Relaxed structures: In0.375Ga0.625As/In0.9375Al0.0625P on In0.375Ga0.625As(001)

Each layer is strained to the substrate's lattice, and an alloy is one quasirandom cell.

Bulk In0.9375Al0.0625P, strained in its (001) plane (In0.9375Al0.0625P), relaxed in r2SCAN+rVV10:
{"group": "P-4m2", "cell": {"a": 8.222, "c": 11.809}, "sites": [["Al", "1c", 0.5, 0.5, 0.5], ["In", "1a", 0, 0, 0], ["In", "1b", 0.5, 0.5, 0], ["In", "1d", 0, 0, 0.5], ["In", "2g", 0, 0.5, 0.5002], ["In", "2g", 0, 0.5, 0.9996], ["In", "8l", 0.252, 0.2527, 0.7475], ["P", "4j", 0, 0.25, 0.3751], ["P", "4j", 0, 0.2512, 0.8726], ["P", "4k", 0.25, 0.5, 0.1251], ["P", "4k", 0.2625, 0.5, 0.6171]]}

A superlattice of the two layers (1 Al, 24 As, 15 Ga, 32 In and 24 P atoms), relaxed in r2SCAN:
96
Lattice="8.2222 0 0 0 8.2222 0 0 0 35.1663" pbc="T T T"
Ga 4.106 4.142 0.684
Ga 0.005 4.151 0.677
In 0.005 8.195 0.736
Ga 4.107 8.177 0.7
As 2.057 4.198 2.061
As 6.165 4.197 2.051
As 2.174 8.125 2.188
As 6.05 8.127 2.177
In 2.1 2.091 3.601
In 6.123 2.091 3.595
Ga 2.094 6.12 3.59
Ga 6.128 6.12 3.582
As 8.221 6.159 4.917
As 4.113 6.057 5.042
As 8.221 2.047 5.099
As 4.113 2.163 5.227
Ga 4.112 4.154 6.61
In 8.221 4.151 6.596
In 4.112 8.179 6.606
In 8.221 8.169 6.602
As 2.158 4.133 8.086
As 6.064 4.133 8.087
As 2.056 8.218 8.204
As 6.166 8.218 8.205
Ga 2.092 2.101 9.513
Ga 6.13 2.101 9.514
Ga 2.091 6.139 9.506
Ga 6.131 6.139 9.507
As 0 2.18 10.845
As 0 6.064 10.797
As 4.111 6.167 10.915
As 4.111 2.064 10.965
Ga 4.112 4.15 12.323
Ga -0.001 4.157 12.305
Ga 4.112 8.191 12.324
In 8.221 8.205 12.278
As 2.052 4.204 13.69
As 6.17 4.204 13.694
As 2.141 8.139 13.764
As 6.081 8.138 13.768
In 2.074 2.08 15.215
In 6.148 2.08 15.22
Ga 2.071 6.152 15.194
Ga 6.151 6.152 15.2
As 4.107 6.141 16.602
As 0.003 6.166 16.567
As 0.002 2.055 16.76
As 4.109 2.074 16.801
In 0.005 4.159 18.264
In 4.106 4.161 18.313
In 0.005 8.171 18.264
In 4.106 8.169 18.269
P 6.168 8.194 19.749
P 2.043 4.124 19.785
P 6.179 4.132 19.764
P 2.054 8.203 19.77
In 6.17 2.048 21.223
In 2.053 2.049 21.269
In 2.052 6.167 21.276
In 6.171 6.167 21.265
P 4.134 2.052 22.748
P 4.116 6.164 22.74
P 8.217 6.165 22.747
P 8.199 2.051 22.753
In 4.137 4.12 24.235
In 8.196 4.12 24.237
In 4.138 8.207 24.234
In 8.197 8.208 24.237
P 2.056 4.106 25.681
P 2.055 8.221 25.676
P 6.167 4.21 25.779
P 6.168 8.116 25.774
In 2.053 2.049 27.154
In 6.17 2.049 27.151
In 2.053 6.167 27.156
Al 6.169 6.167 27.155
P 4.216 6.175 28.531
P 8.117 6.167 28.544
P 4.112 2.041 28.618
P 8.221 2.05 28.631
In 4.132 4.127 30.041
In 8.2 4.127 30.077
In 4.133 8.201 30.086
In 8.201 8.201 30.087
P 2.073 4.116 31.519
P 6.167 0.009 31.606
P 6.147 4.097 31.566
P 2.056 8.215 31.558
In 2.075 2.072 33.043
In 2.074 6.148 33.025
In 6.148 6.147 33.042
In 6.147 2.071 33.092
P 0.013 2.151 34.547
P 0.005 6.079 34.481
P 4.106 6.164 34.549
P 4.098 2.047 34.618
